Relaxed structures: Fm-3m Cu(111) on Pm-3m PrB6(111)

16 cells of Cu(111) on 3 of PrB6(111), with [1-10] along [1-21]; the film is strained by +0.3% and +0.3% in the plane and −0.1% along its normal. The learned potential PET-MAD placed the film on the substrate, for up to three pairs of terminations. DFT then relaxed up to 6 Å on each side of the interface, with the rest of the substrate held and the rest of the film rigid, and the same atoms of each slab alone.

The interface (B90Cu96Pr15), relaxed in r2SCAN+rVV10:
201
Lattice="0 10.1288 0 -8.7718 -5.0644 0 0 0 35.84" pbc="T T F"
B -5.845 -0.928 6.68
B -6.653 0.464 6.684
B -5.04 0.465 6.678
B -0.805 0.464 6.684
B -8.769 4.136 6.68
B -2.921 4.136 6.68
B -7.965 5.529 6.678
B -3.729 5.528 6.684
B -2.117 5.529 6.678
Pr -2.931 -1.689 7.09
Pr -5.855 3.375 7.09
Pr -0.007 3.375 7.09
B -6.707 -3.871 7.417
B -5.847 -2.386 7.412
B -7.911 1.193 7.417
B -3.783 1.194 7.417
B -2.063 1.193 7.417
B -2.924 2.679 7.412
B -4.987 6.257 7.417
B -0.859 6.258 7.417
B 0 7.743 7.412
B -6.716 -2.873 8.895
B -4.983 -2.874 8.897
B -2.924 0.69 8.898
B -7.907 2.19 8.897
B -3.792 2.191 8.895
B -2.059 2.19 8.897
B -5.848 5.754 8.898
B -0.001 5.754 8.898
B -0.868 7.255 8.895
Pr -5.846 -0.005 9.454
Pr -8.77 5.059 9.454
Pr -2.922 5.059 9.454
B -7.895 -2.193 9.872
B -3.804 -2.193 9.873
B -2.927 -0.671 9.874
B -6.728 2.872 9.873
B -4.971 2.871 9.872
B -0.88 2.871 9.873
B -5.851 4.393 9.874
B -0.003 4.393 9.874
B -2.047 7.936 9.872
B -7.899 -1.183 11.314
B -3.799 -1.182 11.315
B -2.051 -1.183 11.314
B -5.847 2.368 11.315
B 0.001 2.368 11.315
B -6.723 3.882 11.315
B -4.975 3.881 11.314
B -0.875 3.882 11.315
B -2.923 7.433 11.315
Pr -5.848 -3.376 11.828
Pr -2.924 1.688 11.828
Pr 0 6.753 11.828
B -8.76 -4.054 12.282
B -6.736 -0.512 12.293
B -4.983 -0.515 12.283
B -5.86 1.011 12.283
B -7.885 4.553 12.292
B -3.805 4.571 12.283
B -2.045 4.573 12.282
B -2.925 6.09 12.293
B -0.868 9.615 12.282
B -5.848 -1.023 13.724
B -6.73 0.508 13.726
B -4.973 0.503 13.695
B -0.869 0.502 13.699
B -8.768 4.041 13.723
B -2.922 4.057 13.695
B -7.883 5.574 13.723
B -3.805 5.576 13.726
B -2.037 5.577 13.723
Pr -8.751 -1.681 14.321
Pr -5.863 3.386 14.325
Pr -2.921 8.419 14.324
B -3.793 1.182 14.629
B -2.049 1.184 14.63
B -2.919 2.695 14.629
B -5.84 -2.362 14.731
B -7.888 1.181 14.729
B -8.766 2.702 14.728
B -6.723 6.242 14.73
B -4.967 6.242 14.731
B -0.873 6.239 14.729
B -2.922 0.665 16.067
B -3.805 2.199 16.066
B -2.036 2.199 16.068
B -6.724 -2.871 16.195
B -8.768 0.674 16.197
B -7.89 2.192 16.198
B -5.844 5.737 16.2
B -4.967 7.257 16.2
B -0.873 7.26 16.192
Pr -5.763 0.032 16.484
Pr -0.069 0.037 16.473
Pr -2.908 4.979 16.483
B -2.923 -0.724 16.945
B -0.836 2.898 16.946
B -5.001 2.888 16.953
B -7.913 -2.195 17.183
B -3.78 -2.183 17.184
B -6.697 2.872 17.18
B -5.84 4.364 17.18
B -0.002 4.368 17.184
B -2.053 7.953 17.181
Cu -7.343 -0.857 18.911
Cu -7.271 1.661 18.949
Cu -7.276 4.196 18.915
Cu -5.068 5.465 18.947
Cu -2.909 6.791 18.911
Cu -7.329 -3.402 18.951
Cu -5.111 -2.063 18.964
Cu -2.907 -0.825 19.002
Cu -2.922 1.688 19.009
Cu -5.098 2.943 19.004
Cu -0.737 2.936 19.004
Cu -0.768 5.466 18.963
Cu -0.711 8.05 18.954
Cu -5.072 0.437 19.211
Cu -0.747 0.439 19.21
Cu -2.919 4.178 19.211
Cu -6.582 -2.113 20.994
Cu -8.767 1.674 20.989
Cu -6.577 5.471 20.988
Cu -4.379 6.736 20.992
Cu -8.74 -3.364 21.11
Cu -4.37 -0.896 21.104
Cu -6.615 0.389 21.051
Cu -2.239 0.397 21.1
Cu -4.379 1.721 21.111
Cu -6.58 2.93 21.056
Cu -2.156 2.904 21.101
Cu -8.739 4.183 21.058
Cu -4.419 4.212 21.106
Cu -0.012 4.212 21.06
Cu -2.193 5.518 21.057
Cu -2.18 8.008 21.058
Cu -8.038 -2.128 23.12
Cu -5.862 -0.878 23.103
Cu -8.057 0.399 23.1
Cu -3.674 0.395 23.13
Cu -5.863 1.649 23.113
Cu -1.466 1.648 23.128
Cu -8.051 2.913 23.103
Cu -3.652 2.937 23.131
Cu -5.869 4.198 23.114
Cu -1.474 4.2 23.111
Cu -8.039 5.455 23.104
Cu -3.665 5.465 23.105
Cu -5.856 6.724 23.066
Cu -1.46 6.726 23.102
Cu -3.662 7.97 23.117
Cu -1.459 9.257 23.109
Cu -7.326 -3.419 25.156
Cu -5.133 -2.153 25.156
Cu -7.326 -0.887 25.156
Cu -2.94 -0.886 25.156
Cu -5.133 0.38 25.156
Cu -0.747 0.38 25.156
Cu -7.326 1.646 25.156
Cu -2.94 1.646 25.156
Cu -5.133 2.912 25.156
Cu -0.747 2.912 25.156
Cu -7.326 4.178 25.156
Cu -2.94 4.178 25.156
Cu -5.133 5.444 25.156
Cu -0.747 5.444 25.156
Cu -2.94 6.71 25.156
Cu -0.747 7.976 25.156
Cu -6.6 -2.158 27.185
Cu -4.407 -0.892 27.185
Cu -6.6 0.374 27.185
Cu -2.214 0.374 27.185
Cu -4.407 1.64 27.185
Cu -0.021 1.64 27.185
Cu -6.6 2.906 27.185
Cu -2.214 2.906 27.185
Cu -4.407 4.172 27.185
Cu -0.021 4.172 27.185
Cu -6.6 5.438 27.185
Cu -2.214 5.438 27.185
Cu -4.407 6.704 27.185
Cu -0.021 6.704 27.185
Cu -2.214 7.97 27.185
Cu -0.021 9.236 27.185
Cu -8.062 -2.156 29.207
Cu -5.869 -0.89 29.207
Cu -8.062 0.376 29.207
Cu -3.676 0.376 29.207
Cu -5.869 1.642 29.207
Cu -1.483 1.642 29.207
Cu -8.062 2.908 29.207
Cu -3.676 2.908 29.207
Cu -5.869 4.174 29.207
Cu -1.483 4.174 29.207
Cu -8.062 5.44 29.207
Cu -3.676 5.44 29.207
Cu -5.869 6.706 29.207
Cu -1.483 6.706 29.207
Cu -3.676 7.972 29.207
Cu -1.483 9.238 29.207

The strained slab of Fm-3m Cu(111) alone (Cu96), relaxed in r2SCAN+rVV10:
96
Lattice="0 10.1288 0 -8.7718 -5.0644 0 0 0 24" pbc="T T F"
Cu -7.294 -3.363 6.905
Cu -5.101 -2.097 6.905
Cu -7.294 -0.831 6.905
Cu -2.908 -0.832 6.905
Cu -5.101 0.435 6.905
Cu -0.715 0.435 6.905
Cu -7.294 1.701 6.905
Cu -2.908 1.701 6.905
Cu -5.101 2.967 6.905
Cu -0.715 2.967 6.905
Cu -7.294 4.233 6.905
Cu -2.908 4.233 6.905
Cu -5.101 5.499 6.905
Cu -0.715 5.499 6.905
Cu -2.908 6.765 6.905
Cu -0.715 8.031 6.905
Cu -8.756 -3.362 8.93
Cu -6.563 -2.096 8.929
Cu -8.756 -0.83 8.929
Cu -4.37 -0.83 8.93
Cu -6.563 0.436 8.93
Cu -2.177 0.436 8.929
Cu -8.756 1.702 8.929
Cu -4.37 1.703 8.929
Cu -6.563 2.968 8.929
Cu -2.177 2.968 8.929
Cu -8.756 4.234 8.93
Cu -4.37 4.235 8.93
Cu -6.563 5.5 8.929
Cu -2.177 5.5 8.929
Cu -4.37 6.767 8.929
Cu -2.177 8.033 8.929
Cu -8.037 -2.114 10.972
Cu -5.844 -0.848 10.972
Cu -8.037 0.418 10.972
Cu -3.651 0.418 10.972
Cu -5.844 1.684 10.972
Cu -1.458 1.685 10.972
Cu -8.037 2.95 10.972
Cu -3.651 2.951 10.972
Cu -5.844 4.216 10.972
Cu -1.458 4.217 10.972
Cu -8.037 5.483 10.972
Cu -3.651 5.483 10.972
Cu -5.844 6.749 10.972
Cu -1.458 6.749 10.972
Cu -3.651 8.015 10.972
Cu -1.458 9.281 10.972
Cu -7.312 -3.389 13.014
Cu -5.119 -2.123 13.014
Cu -7.312 -0.857 13.014
Cu -2.926 -0.857 13.014
Cu -5.119 0.409 13.014
Cu -0.733 0.409 13.014
Cu -7.312 1.675 13.014
Cu -2.926 1.675 13.014
Cu -5.119 2.942 13.014
Cu -0.733 2.942 13.014
Cu -7.312 4.208 13.014
Cu -2.926 4.208 13.014
Cu -5.119 5.474 13.014
Cu -0.733 5.474 13.014
Cu -2.926 6.74 13.014
Cu -0.733 8.006 13.014
Cu -6.587 -2.129 15.042
Cu -4.394 -0.863 15.042
Cu -6.587 0.403 15.042
Cu -2.201 0.404 15.042
Cu -4.394 1.67 15.042
Cu -0.008 1.67 15.042
Cu -6.587 2.936 15.042
Cu -2.201 2.936 15.042
Cu -4.394 4.202 15.042
Cu -0.008 4.202 15.042
Cu -6.587 5.468 15.042
Cu -2.201 5.468 15.042
Cu -4.394 6.734 15.042
Cu -0.008 6.734 15.042
Cu -2.201 8 15.042
Cu -0.008 9.266 15.042
Cu -8.048 -2.127 17.065
Cu -5.855 -0.861 17.065
Cu -8.048 0.405 17.065
Cu -3.662 0.405 17.065
Cu -5.855 1.671 17.065
Cu -1.469 1.671 17.065
Cu -8.048 2.938 17.065
Cu -3.662 2.938 17.065
Cu -5.855 4.204 17.065
Cu -1.469 4.204 17.065
Cu -8.048 5.47 17.065
Cu -3.662 5.47 17.065
Cu -5.855 6.736 17.065
Cu -1.469 6.736 17.065
Cu -3.662 8.002 17.065
Cu -1.469 9.268 17.065
